Relaxed structures from a DFT study of interstitial O in amorphous In-Ga-Zn oxide (In:Ga:Zn = 1:3:6)

They can include metastable forms and reference structures, such as a clean host or a free molecule. Learned potentials proposed many of the starting structures, and made any amorphous part.

A periodic cell (Ga21In7O85Zn42), relaxed in r2SCAN:
155
Lattice="12.4841 0 0 0 12.4841 0 0 0 12.4841" pbc="T T T"
Ga 3.612 7.582 0.004
O 6.79 2.739 0.087
Zn 1.174 5.131 0.113
Zn 5.857 4.518 0.347
O 0.476 10.857 0.403
Zn 10.928 4.052 0.456
Zn 2.353 11.589 0.603
O 9.52 2.651 0.837
O 1.522 0.8 0.899
O 2.473 6.284 0.98
O 8.085 0.173 1.298
O 11.283 0.412 1.28
O 1.618 3.588 1.261
O 9.386 5.4 1.272
In 10.758 7.046 1.309
O 4.624 1.49 1.514
O 0.226 8.219 1.455
O 6.206 10.223 1.466
Zn 3.619 3.238 1.646
O 4.407 7.714 1.684
Ga 9.678 1.093 1.804
Zn 6.541 1.581 1.829
O 10.161 8.807 2.25
Ga 0.474 0.148 2.307
O 11.749 3.736 2.342
O 5.234 4.603 2.265
Zn 3.901 5.948 2.413
Zn 1.245 6.867 2.408
Ga 5.675 8.757 2.408
Zn 8.742 4.18 2.59
Zn 7.291 11.339 2.631
O 2.32 11.673 2.686
Zn 3.905 0.254 2.812
O 7.225 7.898 2.832
O 7.563 2.629 3.049
Ga 1.158 3.231 3.053
O 11.876 6.556 3.165
In 12.073 9.212 3.165
O 5.863 12.399 3.341
O 10.708 3.719 3.443
Ga 8.754 8.832 3.381
O 0.51 1.562 3.542
O 2.993 3.247 3.537
O 12.088 11.31 3.475
O 9.757 0.837 3.65
Zn 6.183 3.912 3.817
O 2.647 6.579 3.826
O 8.541 10.594 3.854
O 4.925 9.229 4.02
Zn 11.286 1.863 4.308
O 7.863 4.908 4.302
Ga 11.611 5.186 4.29
Zn 7.246 6.686 4.35
Zn 1.632 11.081 4.337
Zn 3.23 8.403 4.438
O 1.463 9.118 4.39
Zn 10.281 11.412 4.355
Zn 8.236 1.662 4.566
O 0.767 4.402 4.585
O 8.882 7.654 4.788
O 3.849 0.772 4.901
Ga 3.66 2.653 5.122
O 11.347 8.904 5.11
Ga 5.496 12.443 5.119
Ga 1.908 5.738 5.317
O 5.425 3.144 5.432
Ga 10.39 7.512 5.74
O 7.1 0.598 5.835
O 10.671 5.603 5.841
In 5.8 9.163 5.891
Zn 8.796 4.746 6.017
O 8.664 2.802 6.148
O 6.432 7.085 6.104
Zn 0.547 8.768 6.14
O 1.402 11.552 6.101
O 11.328 1.867 6.169
O 3.31 5.143 6.334
O 0.694 6.773 6.27
O 5.053 11.107 6.318
O 10.228 11.337 6.328
O 3.924 8.166 6.364
O 2.41 2.41 6.484
Zn 2.601 0.405 6.573
Zn 6.728 2.456 6.712
Zn 4.727 6.354 6.836
O 7.54 9.622 6.945
Zn 12.134 11.796 6.882
Zn 0.493 2.33 6.987
In 8.188 11.64 7.002
Ga 9.928 2.066 7.33
Zn 12.072 5.743 7.474
O 9.951 7.87 7.491
Zn 2.65 3.983 7.723
In 7.889 7.464 7.658
Zn 10.284 9.753 7.667
O 12.253 9.848 7.668
O 0.684 4.088 7.907
O 8.414 5.373 7.853
Zn 3.186 8.842 7.923
O 3.78 0.446 8.116
O 0.303 0.697 8.105
O 9.117 0.663 8.167
Ga 4.922 11.496 8.157
O 6.783 2.686 8.579
O 5.458 5.983 8.606
O 6.693 11.787 8.619
O 10.481 3.171 8.677
Zn 5.73 4.17 8.821
O 1.681 8.111 8.776
O 4.255 10.003 8.975
O 3.815 3.44 9.167
Ga 9.473 4.636 9.153
O 11.142 5.658 9.273
Ga 0.512 9.463 9.289
O 9.423 10.449 9.338
O 7.3 8.21 9.491
Zn 7.402 10.124 9.53
Zn 6.902 1.034 9.592
Ga 3.629 1.595 9.559
Zn 9.996 12.399 9.688
Ga 0.828 0.166 9.757
In 12.348 3.883 9.805
O 1.49 10.918 9.88
Zn 2.09 6.952 10.221
O 1.961 1.499 10.406
In 5.794 7.114 10.396
O 5.112 1.023 10.455
O 11.664 0.041 10.634
O 1.486 5.128 10.598
O 11.906 8.758 10.625
Zn 3.177 10.124 10.624
Zn 3.365 4.511 10.803
Zn 11.292 6.837 10.801
O 8.472 0.967 10.944
O 8.97 4.264 10.906
Zn 9.905 9.312 10.949
O 3.868 6.407 10.976
O 6.976 10.931 11.322
O 2.284 8.536 11.542
O 12.027 3.067 11.608
O 5.033 8.665 11.632
Ga 8.449 2.694 11.786
O 6.66 5.885 11.816
O 9.713 7.545 11.785
Zn 4.985 1.811 12.117
Zn 8.508 5.999 12.07
O 9.849 10.956 12.08
O 3.888 11.161 12.109
Ga 8.284 11.93 12.076
O 4.163 3.611 12.246
Zn 1.071 2.183 12.273
Zn 0.59 9.057 12.279
Ga 5.513 10.317 12.261
Ga 11.511 11.78 12.313
O 11.844 5.821 12.423

A periodic cell (Ga21In7O85Zn42), relaxed in HSE06:
155
Lattice="12.4841 0 0 0 12.4841 0 0 0 12.4841" pbc="T T T"
Ga 3.615 7.587 0.001
O 6.795 2.746 0.08
Zn 1.177 5.134 0.119
Zn 5.852 4.523 0.351
O 0.47 10.848 0.39
Zn 10.928 4.044 0.46
Zn 2.346 11.579 0.621
O 9.524 2.636 0.823
O 1.491 0.785 0.881
O 2.472 6.295 0.983
O 8.085 0.178 1.291
O 11.272 0.397 1.287
O 1.629 3.584 1.261
O 9.394 5.398 1.28
In 10.773 7.03 1.313
O 4.638 1.492 1.517
O 0.228 8.223 1.462
O 6.195 10.216 1.466
Zn 3.628 3.236 1.65
O 4.396 7.732 1.683
Ga 9.676 1.091 1.803
Zn 6.557 1.6 1.814
O 10.168 8.782 2.234
Ga 0.468 0.151 2.303
O 5.222 4.608 2.271
O 11.737 3.733 2.353
Zn 3.903 5.967 2.408
Zn 1.261 6.89 2.421
Ga 5.672 8.757 2.411
Zn 8.748 4.202 2.619
Zn 7.283 11.342 2.616
O 2.32 11.695 2.689
Zn 3.918 0.261 2.824
O 7.218 7.892 2.818
Ga 1.162 3.226 3.045
O 7.566 2.64 3.052
O 11.886 6.549 3.156
In 12.063 9.212 3.154
Ga 8.751 8.823 3.344
O 10.735 3.733 3.432
O 5.865 12.388 3.353
O 0.499 1.566 3.526
O 2.99 3.223 3.542
O 12.085 11.298 3.461
O 9.76 0.846 3.647
Zn 6.178 3.91 3.823
O 2.661 6.584 3.839
O 8.555 10.582 3.805
O 4.945 9.211 4.034
Zn 11.288 1.87 4.314
O 7.848 4.92 4.311
Ga 11.629 5.195 4.291
Zn 1.609 11.07 4.324
Zn 10.269 11.408 4.348
Zn 7.245 6.704 4.36
O 1.463 9.111 4.378
Zn 3.238 8.406 4.459
Zn 8.239 1.664 4.565
O 0.781 4.41 4.566
O 8.885 7.661 4.756
O 3.866 0.767 4.911
Ga 3.66 2.64 5.123
O 11.349 8.886 5.089
Ga 5.506 12.434 5.124
Ga 1.921 5.733 5.315
O 5.416 3.14 5.435
Ga 10.373 7.514 5.723
O 7.11 0.587 5.834
O 10.671 5.611 5.825
In 5.808 9.169 5.902
Zn 8.795 4.745 6.023
O 6.442 7.103 6.12
Zn 0.536 8.737 6.121
O 1.408 11.556 6.089
O 11.323 1.911 6.169
O 8.659 2.803 6.153
O 3.31 5.157 6.348
O 0.697 6.751 6.264
O 5.065 11.106 6.325
O 10.221 11.33 6.322
O 3.941 8.182 6.383
O 2.407 2.404 6.48
Zn 2.616 0.396 6.565
Zn 6.728 2.442 6.709
Zn 4.729 6.37 6.861
O 7.544 9.641 6.936
Zn 12.148 11.762 6.885
Zn 0.49 2.312 7.013
In 8.193 11.648 7.012
Ga 9.929 2.074 7.333
Zn 12.065 5.717 7.459
O 9.93 7.872 7.465
Zn 2.642 3.975 7.712
In 7.887 7.469 7.665
Zn 10.278 9.749 7.664
O 12.249 9.823 7.662
O 0.678 4.077 7.927
O 8.423 5.387 7.856
Zn 3.205 8.866 7.94
O 3.785 0.445 8.115
O 0.283 0.677 8.107
O 9.14 0.657 8.157
Ga 4.931 11.504 8.159
O 6.761 2.68 8.573
O 5.455 5.976 8.625
O 6.698 11.792 8.62
O 10.476 3.182 8.676
Zn 5.701 4.156 8.831
O 1.698 8.117 8.773
O 4.258 10.03 8.992
O 3.797 3.432 9.17
Ga 9.469 4.639 9.155
O 11.136 5.659 9.273
Ga 0.514 9.448 9.28
O 9.423 10.441 9.341
O 7.27 8.212 9.473
Zn 7.404 10.126 9.536
Zn 6.882 1.039 9.6
Ga 3.62 1.587 9.556
Zn 9.992 12.393 9.694
Ga 0.815 0.16 9.757
In 12.341 3.911 9.814
O 1.472 10.912 9.867
Zn 2.104 6.962 10.224
O 1.959 1.479 10.397
In 5.801 7.106 10.407
O 5.095 1.027 10.461
O 11.661 0.047 10.641
O 1.483 5.14 10.602
O 11.913 8.747 10.618
Zn 3.16 10.145 10.629
Zn 3.36 4.518 10.8
Zn 11.283 6.834 10.807
O 8.459 0.968 10.945
O 8.96 4.261 10.901
O 3.875 6.411 10.98
Zn 9.92 9.318 10.966
O 6.976 10.926 11.333
O 2.29 8.538 11.544
O 12.041 3.085 11.602
O 5.047 8.652 11.637
Ga 8.452 2.693 11.784
O 6.663 5.891 11.825
O 9.714 7.545 11.79
Zn 4.984 1.831 12.116
Zn 8.511 6.001 12.085
O 9.849 10.971 12.074
O 3.885 11.143 12.125
Ga 8.281 11.933 12.073
O 4.163 3.621 12.242
Zn 1.084 2.187 12.263
Zn 0.592 9.049 12.279
Ga 5.509 10.306 12.261
Ga 11.515 11.785 12.316
O 11.844 5.821 12.428

A periodic cell (Ga21In7O85Zn42, charge -1, net moment 1 μB), relaxed in r2SCAN:
155
Lattice="12.4841 0 0 0 12.4841 0 0 0 12.4841" pbc="T T T"
Ga 3.617 7.575 0.017
O 6.822 2.742 0.091
Zn 1.175 5.132 0.114
Zn 5.883 4.522 0.347
O 0.474 10.836 0.368
Zn 11.005 4.028 0.549
Zn 2.334 11.587 0.61
O 9.565 2.64 0.833
O 1.462 0.782 0.882
O 2.453 6.297 1.001
O 1.725 3.564 1.195
O 8.078 0.163 1.298
O 11.255 0.383 1.276
O 9.397 5.384 1.298
In 10.757 7.042 1.322
O 4.639 1.469 1.49
O 0.216 8.22 1.454
O 6.2 10.224 1.472
Zn 3.671 3.231 1.632
O 4.424 7.699 1.688
Ga 9.667 1.09 1.82
Zn 6.55 1.574 1.829
O 10.141 8.82 2.238
Ga 0.433 0.177 2.317
O 11.994 4.006 2.286
O 5.206 4.593 2.251
Zn 3.876 5.945 2.426
Zn 1.211 6.868 2.436
Ga 5.669 8.763 2.422
Zn 7.291 11.336 2.646
Zn 8.781 4.189 2.687
O 2.317 11.694 2.679
Zn 3.912 0.249 2.809
O 7.216 7.916 2.864
Ga 1.162 3.249 3.015
O 7.536 2.624 3.058
O 11.834 6.639 3.234
In 12.056 9.21 3.166
Ga 8.761 8.829 3.405
O 5.851 12.386 3.351
O 0.434 1.611 3.514
O 2.989 3.206 3.513
O 12.088 11.313 3.466
O 9.744 0.81 3.653
Zn 6.151 3.903 3.816
O 2.63 6.584 3.837
O 10.322 3.699 3.87
O 8.536 10.591 3.873
O 4.908 9.236 4.027
Ga 11.569 5.053 4.087
Zn 11.214 2.004 4.308
O 7.765 4.917 4.339
Zn 1.622 11.095 4.32
Zn 7.23 6.702 4.378
O 1.455 9.132 4.377
Zn 10.284 11.431 4.358
Zn 3.214 8.403 4.451
Zn 8.252 1.68 4.567
O 0.766 4.409 4.603
O 8.902 7.631 4.794
O 3.825 0.752 4.907
Ga 3.632 2.63 5.114
O 11.329 8.957 5.116
Ga 5.483 12.451 5.129
Ga 1.856 5.763 5.334
O 5.391 3.127 5.433
Ga 10.457 7.476 5.688
O 7.09 0.604 5.837
O 10.758 5.612 5.801
Zn 8.939 4.705 5.91
In 5.793 9.17 5.899
O 6.414 7.107 6.126
Zn 0.541 8.827 6.142
O 1.375 11.551 6.086
O 11.334 1.674 6.186
O 8.666 2.78 6.176
O 3.284 5.166 6.335
O 0.732 6.848 6.33
O 5.055 11.109 6.33
O 10.209 11.348 6.332
O 3.914 8.182 6.37
O 2.388 2.41 6.478
Zn 2.55 0.406 6.614
Zn 6.728 2.479 6.696
Zn 4.709 6.361 6.843
O 7.549 9.621 6.932
Zn 12.106 11.883 6.853
Zn 0.458 2.356 6.965
In 8.175 11.639 6.991
Ga 9.931 2.023 7.331
Zn 12.047 5.741 7.421
O 9.991 7.863 7.449
In 7.938 7.45 7.617
Zn 10.292 9.747 7.618
Zn 2.639 3.985 7.708
O 12.255 9.899 7.675
O 8.443 5.355 7.785
O 0.669 4.093 7.898
Zn 3.176 8.849 7.927
O 3.776 0.444 8.12
O 0.412 0.713 8.102
O 9.094 0.649 8.197
Ga 4.921 11.497 8.166
O 6.774 2.684 8.57
O 10.493 3.162 8.648
O 5.421 5.967 8.618
O 6.694 11.772 8.623
Zn 5.719 4.161 8.812
O 1.687 8.135 8.809
O 4.254 10.005 8.984
Ga 9.466 4.626 9.112
O 3.803 3.431 9.156
O 11.13 5.655 9.26
Ga 0.501 9.479 9.288
O 9.424 10.42 9.321
O 7.3 8.187 9.452
Zn 7.408 10.101 9.517
Zn 6.939 1.031 9.571
Ga 3.647 1.591 9.563
Zn 9.99 12.351 9.697
Ga 0.852 0.166 9.767
In 12.335 3.906 9.803
O 1.497 10.917 9.895
Zn 2.097 6.956 10.232
O 5.141 1.012 10.439
O 2 1.476 10.443
In 5.806 7.106 10.394
O 11.672 0.045 10.615
O 1.497 5.131 10.591
O 11.9 8.753 10.616
Zn 3.174 10.116 10.636
Zn 3.371 4.508 10.795
Zn 11.279 6.828 10.793
O 8.959 4.254 10.87
Zn 9.902 9.299 10.939
O 8.478 0.964 10.952
O 3.877 6.402 10.995
O 6.982 10.913 11.321
O 12.054 3.079 11.61
O 2.292 8.531 11.56
O 5.042 8.659 11.632
Ga 8.486 2.696 11.793
O 6.681 5.895 11.824
O 9.707 7.539 11.787
O 9.854 10.962 12.046
Zn 5.034 1.809 12.098
Zn 8.537 5.959 12.079
O 3.884 11.154 12.124
Ga 8.283 11.925 12.076
Zn 1.128 2.194 12.24
O 4.209 3.603 12.213
Zn 0.579 9.033 12.27
Ga 5.513 10.314 12.263
Ga 11.521 11.782 12.3
O 11.852 5.84 12.411

A periodic cell (Ga21In7O85Zn42, charge -1, net moment 1 μB), relaxed in HSE06:
155
Lattice="12.4841 0 0 0 12.4841 0 0 0 12.4841" pbc="T T T"
Ga 3.617 7.58 0.011
O 6.822 2.748 0.079
Zn 1.178 5.129 0.117
Zn 5.877 4.526 0.349
O 0.463 10.821 0.365
Zn 10.986 4.023 0.526
Zn 2.321 11.573 0.63
O 9.564 2.621 0.812
O 1.423 0.76 0.86
O 2.454 6.302 0.999
O 1.724 3.561 1.206
O 8.075 0.17 1.289
O 11.242 0.367 1.289
O 9.4 5.385 1.298
In 10.772 7.02 1.327
O 4.652 1.473 1.495
O 0.221 8.22 1.465
O 6.193 10.215 1.469
Zn 3.675 3.23 1.637
O 4.41 7.718 1.685
Ga 9.664 1.088 1.816
Zn 6.565 1.598 1.811
O 10.153 8.791 2.22
Ga 0.427 0.179 2.316
O 11.979 3.979 2.274
O 5.201 4.603 2.257
Zn 3.879 5.963 2.417
Zn 1.229 6.883 2.445
Ga 5.668 8.76 2.422
Zn 7.282 11.34 2.628
Zn 8.791 4.209 2.71
O 2.315 11.721 2.686
Zn 3.924 0.259 2.822
O 7.212 7.904 2.842
Ga 1.172 3.24 3.016
O 7.537 2.636 3.06
O 11.847 6.618 3.218
In 12.049 9.207 3.157
Ga 8.757 8.819 3.359
O 5.85 12.368 3.363
O 0.433 1.611 3.504
O 2.992 3.191 3.523
O 12.085 11.299 3.454
O 9.744 0.82 3.648
O 10.357 3.713 3.843
Zn 6.154 3.906 3.821
O 2.645 6.588 3.846
O 8.551 10.577 3.817
O 4.931 9.212 4.04
Ga 11.576 5.067 4.112
Zn 11.218 2.01 4.306
O 7.762 4.93 4.346
Zn 1.598 11.084 4.312
Zn 10.27 11.431 4.348
Zn 7.232 6.718 4.385
O 1.46 9.127 4.37
Zn 3.223 8.406 4.47
Zn 8.258 1.69 4.565
O 0.778 4.419 4.579
O 8.905 7.641 4.756
O 3.852 0.757 4.92
Ga 3.641 2.628 5.12
O 11.338 8.929 5.098
Ga 5.499 12.443 5.135
Ga 1.874 5.754 5.328
O 5.392 3.132 5.439
Ga 10.429 7.484 5.682
O 7.104 0.595 5.835
O 10.751 5.626 5.8
Zn 8.924 4.711 5.927
In 5.801 9.177 5.909
O 6.426 7.125 6.139
Zn 0.533 8.787 6.127
O 1.38 11.571 6.075
O 11.333 1.708 6.182
O 8.667 2.783 6.179
O 3.292 5.171 6.343
O 0.747 6.821 6.33
O 5.06 11.11 6.337
O 10.204 11.339 6.324
O 3.933 8.195 6.389
O 2.391 2.405 6.474
Zn 2.584 0.4 6.59
Zn 6.735 2.468 6.696
Zn 4.715 6.373 6.862
O 7.547 9.645 6.928
Zn 12.116 11.854 6.857
Zn 0.464 2.328 6.99
In 8.184 11.65 7.003
Ga 9.939 2.03 7.33
Zn 12.05 5.717 7.409
O 9.956 7.872 7.431
In 7.924 7.453 7.634
Zn 10.288 9.747 7.622
Zn 2.632 3.979 7.698
O 12.254 9.872 7.668
O 8.448 5.37 7.8
O 0.666 4.078 7.911
Zn 3.2 8.871 7.946
O 3.78 0.443 8.12
O 0.364 0.695 8.118
O 9.122 0.644 8.185
Ga 4.93 11.506 8.17
O 6.75 2.677 8.566
O 10.491 3.172 8.645
O 5.426 5.965 8.633
O 6.698 11.781 8.623
Zn 5.693 4.15 8.824
O 1.706 8.142 8.805
O 4.256 10.033 9.002
Ga 9.469 4.628 9.117
O 3.786 3.426 9.159
O 11.13 5.655 9.261
Ga 0.504 9.466 9.28
O 9.425 10.417 9.329
O 7.27 8.193 9.442
Zn 7.41 10.107 9.523
Zn 6.912 1.037 9.583
Ga 3.634 1.587 9.559
Zn 9.989 12.353 9.704
Ga 0.835 0.162 9.773
In 12.335 3.926 9.806
O 1.479 10.914 9.887
Zn 2.107 6.965 10.233
O 5.117 1.015 10.447
O 1.993 1.464 10.432
In 5.809 7.101 10.405
O 11.667 0.047 10.633
O 1.494 5.142 10.591
O 11.908 8.743 10.609
Zn 3.157 10.136 10.642
Zn 3.366 4.516 10.794
Zn 11.273 6.826 10.799
O 8.463 0.962 10.949
O 8.955 4.251 10.867
O 3.881 6.408 10.994
Zn 9.918 9.306 10.957
O 6.978 10.911 11.331
O 12.066 3.096 11.597
O 2.295 8.532 11.561
O 5.05 8.648 11.636
Ga 8.482 2.693 11.785
O 6.682 5.899 11.827
O 9.71 7.538 11.787
O 9.85 10.973 12.048
Zn 5.025 1.83 12.098
Zn 8.535 5.969 12.091
O 3.877 11.135 12.143
Ga 8.278 11.927 12.073
Zn 1.129 2.198 12.243
O 4.209 3.615 12.208
Zn 0.58 9.022 12.273
Ga 5.507 10.303 12.264
Ga 11.522 11.783 12.31
O 11.853 5.838 12.417

A periodic cell (Ga21In7O84Zn42), relaxed in r2SCAN:
154
Lattice="12.4841 0 0 0 12.4841 0 0 0 12.4841" pbc="T T T"
Ga 3.638 7.571 0.01
O 6.789 2.728 0.076
Zn 10.716 4.162 0.121
Zn 1.16 5.119 0.137
Zn 5.866 4.503 0.353
O 0.507 10.866 0.428
Zn 2.384 11.614 0.63
O 9.568 2.65 0.807
O 1.558 0.834 0.925
O 2.5 6.263 0.972
O 9.389 5.404 1.239
O 8.11 0.182 1.297
O 11.311 0.431 1.278
In 10.781 7.039 1.314
O 1.517 3.632 1.402
O 4.647 1.487 1.534
O 0.258 8.21 1.462
O 6.234 10.22 1.474
Zn 3.639 3.242 1.66
O 4.436 7.713 1.69
Ga 9.703 1.115 1.816
Zn 6.564 1.585 1.841
Ga 0.483 0.183 2.325
O 5.252 4.601 2.263
O 10.198 8.797 2.261
Zn 3.929 5.954 2.419
Zn 1.26 6.828 2.404
Ga 5.709 8.754 2.419
Zn 7.327 11.342 2.634
Zn 8.882 4.169 2.667
O 2.341 11.722 2.711
O 7.263 7.896 2.832
Zn 3.949 0.262 2.854
O 7.589 2.63 3.048
O 11.911 6.423 3.083
In 12.117 9.245 3.146
Ga 1.323 3.198 3.193
Ga 8.791 8.832 3.396
O 5.893 12.385 3.361
O 0.436 1.641 3.505
O 10.586 3.696 3.543
O 12.118 11.331 3.477
O 9.763 0.815 3.649
O 3.123 3.2 3.583
Zn 6.232 3.921 3.814
O 2.666 6.577 3.824
O 8.57 10.591 3.857
O 4.962 9.216 4.033
Ga 11.548 5.069 4.215
Zn 11.201 2.03 4.304
O 7.872 4.919 4.328
Zn 1.654 11.095 4.348
Zn 7.275 6.692 4.361
Zn 3.258 8.401 4.44
O 1.502 9.137 4.387
Zn 10.302 11.447 4.355
Zn 8.265 1.675 4.567
O 0.783 4.4 4.563
O 8.912 7.66 4.808
O 3.913 0.773 4.948
O 11.399 8.876 5.079
Ga 5.55 12.425 5.144
Ga 3.767 2.653 5.199
Ga 1.916 5.749 5.316
O 5.514 3.165 5.476
Ga 10.441 7.495 5.727
O 10.738 5.609 5.835
O 7.144 0.595 5.856
In 5.829 9.15 5.911
Zn 8.876 4.725 5.997
O 6.463 7.082 6.121
Zn 0.579 8.786 6.138
O 1.405 11.589 6.101
O 11.381 1.713 6.162
O 8.728 2.784 6.168
O 3.338 5.117 6.297
O 0.759 6.796 6.301
O 5.084 11.091 6.337
O 10.246 11.315 6.327
O 3.948 8.152 6.369
O 2.448 2.404 6.491
Zn 2.64 0.396 6.589
Zn 6.814 2.455 6.75
Zn 4.753 6.332 6.817
Zn 12.13 11.861 6.863
Zn 0.521 2.31 6.969
O 7.569 9.613 6.968
In 8.22 11.629 7.018
Ga 9.995 2.024 7.328
Zn 12.094 5.746 7.451
O 10.005 7.864 7.484
Zn 2.685 3.987 7.717
In 7.946 7.45 7.652
Zn 10.327 9.749 7.66
O 12.292 9.867 7.663
O 0.72 4.085 7.866
O 8.467 5.354 7.86
Zn 3.211 8.814 7.933
O 3.804 0.433 8.137
O 0.332 0.711 8.136
O 9.155 0.649 8.181
Ga 4.944 11.479 8.175
O 6.827 2.683 8.623
O 5.447 5.958 8.597
O 6.714 11.776 8.634
O 10.545 3.163 8.652
Zn 5.752 4.155 8.832
O 1.704 8.114 8.802
O 4.272 9.987 8.99
O 3.831 3.432 9.174
Ga 9.532 4.619 9.154
O 11.192 5.646 9.273
Ga 0.536 9.475 9.287
O 9.45 10.438 9.338
O 7.326 8.185 9.486
Zn 7.429 10.102 9.527
Zn 6.902 1.015 9.612
Ga 3.631 1.588 9.574
Zn 10.022 12.384 9.703
Ga 0.849 0.171 9.782
In 12.42 3.862 9.767
O 1.51 10.923 9.904
Zn 2.1 6.947 10.242
O 1.969 1.515 10.424
In 5.798 7.106 10.368
O 5.114 1.014 10.472
O 1.507 5.117 10.617
O 11.933 8.771 10.633
Zn 3.192 10.122 10.638
O 11.682 0.04 10.656
Zn 3.385 4.504 10.808
Zn 11.311 6.861 10.772
O 8.48 0.943 10.947
Zn 9.928 9.32 10.947
O 9.107 4.225 10.952
O 3.886 6.399 10.978
O 7.001 10.909 11.327
O 12.043 3.103 11.59
O 2.311 8.531 11.559
O 5.071 8.643 11.643
O 6.671 5.816 11.743
Ga 8.444 2.656 11.791
O 9.726 7.555 11.774
Zn 4.976 1.79 12.136
Zn 8.474 6.079 12.093
O 9.873 10.947 12.097
O 3.907 11.144 12.131
Ga 8.302 11.912 12.089
Zn 1.001 2.197 12.346
O 4.139 3.595 12.274
Zn 0.621 9.066 12.291
Ga 5.536 10.302 12.269
Ga 11.532 11.773 12.333
O 11.843 5.828 12.396

A periodic cell (Ga21In7O85Zn42, charge -1, net moment 1 μB), relaxed in HSE06:
155
Lattice="12.4841 0 0 0 12.4841 0 0 0 12.4841" pbc="T T T"
Ga 3.643 7.495 0.005
O 6.794 2.772 0.127
Zn 10.725 4.112 0.146
Zn 1.093 5.04 0.159
Zn 5.878 4.564 0.377
O 0.976 0.436 0.495
O 0.261 10.516 0.705
Zn 2.207 11.415 0.673
O 9.554 2.622 0.824
O 2.555 6.147 0.948
O 1.724 3.321 1.161
O 8.015 0.181 1.292
O 9.34 5.373 1.299
O 11.11 0.316 1.358
O 4.625 1.517 1.512
In 10.742 6.941 1.482
O 6.197 10.183 1.47
O 0.217 7.947 1.567
Zn 3.713 3.288 1.676
O 4.424 7.69 1.687
Ga 9.581 1.1 1.869
Zn 6.535 1.591 1.857
O 10.186 8.829 2.152
Ga 0.343 0.272 2.281
O 5.229 4.624 2.304
O 0.373 4.808 2.29
Zn 1.269 6.638 2.433
Ga 5.715 8.708 2.415
Zn 3.89 5.976 2.49
Zn 7.268 11.323 2.632
O 2.233 11.958 2.614
Zn 8.824 4.168 2.744
Zn 3.941 0.314 2.846
O 7.282 7.867 2.79
In 12.148 9.432 2.908
O 7.529 2.621 3.1
Ga 1.237 3.357 3.103
Ga 8.809 8.833 3.331
O 0.362 1.775 3.365
O 5.852 12.364 3.372
O 12.12 11.452 3.495
O 3.013 3.319 3.585
O 11.377 6.608 3.581
O 9.683 0.77 3.697
O 10.459 3.61 3.658
O 8.552 10.575 3.795
Zn 6.179 3.923 3.876
O 2.57 6.574 3.91
O 4.975 9.151 4.032
O 1.52 9.286 4.25
Zn 11.15 1.922 4.307
Ga 11.459 4.947 4.311
Zn 1.642 11.256 4.293
O 7.8 4.921 4.389
Zn 7.317 6.729 4.379
Zn 10.294 11.313 4.392
Zn 3.212 8.437 4.457
Zn 8.237 1.674 4.619
O 8.924 7.736 4.802
O 3.855 0.792 4.856
O 0.677 4.34 4.875
O 11.327 9.139 4.867
Ga 3.657 2.613 5.161
Ga 5.47 12.449 5.15
Ga 10.651 7.453 5.306
O 5.388 3.178 5.505
Ga 1.751 5.866 5.456
O 7.073 0.595 5.88
O 10.643 5.524 5.911
In 5.841 9.172 5.906
Zn 0.487 9.066 5.977
Zn 8.839 4.71 6.055
O 6.478 7.131 6.134
O 1.353 11.582 6.076
O 11.417 1.801 6.204
O 8.681 2.757 6.235
O 0.509 7.02 6.205
O 5.072 11.091 6.328
O 3.189 5.32 6.441
O 3.945 8.225 6.372
O 10.222 11.369 6.358
O 2.371 2.486 6.485
Zn 0.432 2.945 6.494
Zn 6.733 2.445 6.745
Zn 4.741 6.408 6.847
Zn 2.223 0.533 6.938
O 7.615 9.658 6.899
Zn 12.091 11.937 6.892
In 8.209 11.673 7.051
O 10.189 7.807 7.226
Ga 9.998 2.043 7.372
Zn 11.788 6.104 7.496
In 8.105 7.519 7.52
Zn 10.331 9.7 7.559
O 12.28 9.922 7.688
Zn 2.631 4.052 7.766
O 0.664 4.331 7.861
O 8.407 5.402 7.907
Zn 3.171 8.854 7.928
O 3.779 0.472 8.124
O 0.522 0.673 8.128
Ga 4.898 11.503 8.147
O 9.21 0.636 8.231
O 6.745 2.664 8.617
O 5.361 5.932 8.614
O 6.679 11.767 8.628
O 10.499 3.216 8.673
Zn 5.679 4.14 8.828
O 1.696 8.121 8.822
O 4.209 10.04 8.992
O 3.772 3.42 9.196
Ga 9.451 4.64 9.192
O 11.066 5.71 9.329
O 7.289 8.173 9.337
Ga 0.5 9.451 9.3
O 9.432 10.359 9.287
Zn 7.413 10.081 9.524
Zn 6.883 1.006 9.617
Ga 3.646 1.584 9.589
In 12.354 3.97 9.713
Ga 0.863 0.119 9.805
Zn 10.021 12.261 9.759
O 1.467 10.858 10.014
Zn 2.093 6.938 10.243
In 5.815 7.107 10.318
O 5.106 0.994 10.498
O 2.019 1.432 10.468
O 1.477 5.13 10.636
O 11.905 8.728 10.641
Zn 3.171 10.056 10.677
O 11.711 12.466 10.666
Zn 3.354 4.525 10.832
O 3.896 6.406 10.939
Zn 11.197 6.857 10.865
O 8.412 0.96 10.968
O 9.046 4.223 10.978
Zn 9.918 9.34 10.995
O 6.97 10.887 11.34
O 12.071 3.149 11.531
O 2.277 8.468 11.629
O 5.041 8.634 11.598
Ga 8.43 2.655 11.818
O 6.653 5.899 11.778
O 9.65 7.594 11.823
O 9.878 11.044 11.987
Zn 5.022 1.868 12.118
Ga 8.27 11.916 12.089
Zn 1.078 2.12 12.154
O 4.21 3.646 12.25
Zn 8.454 6.111 12.165
O 3.817 11.06 12.225
Zn 0.538 8.826 12.338
Ga 5.491 10.277 12.276
O 11.76 5.823 12.432
Ga 11.636 11.794 12.394
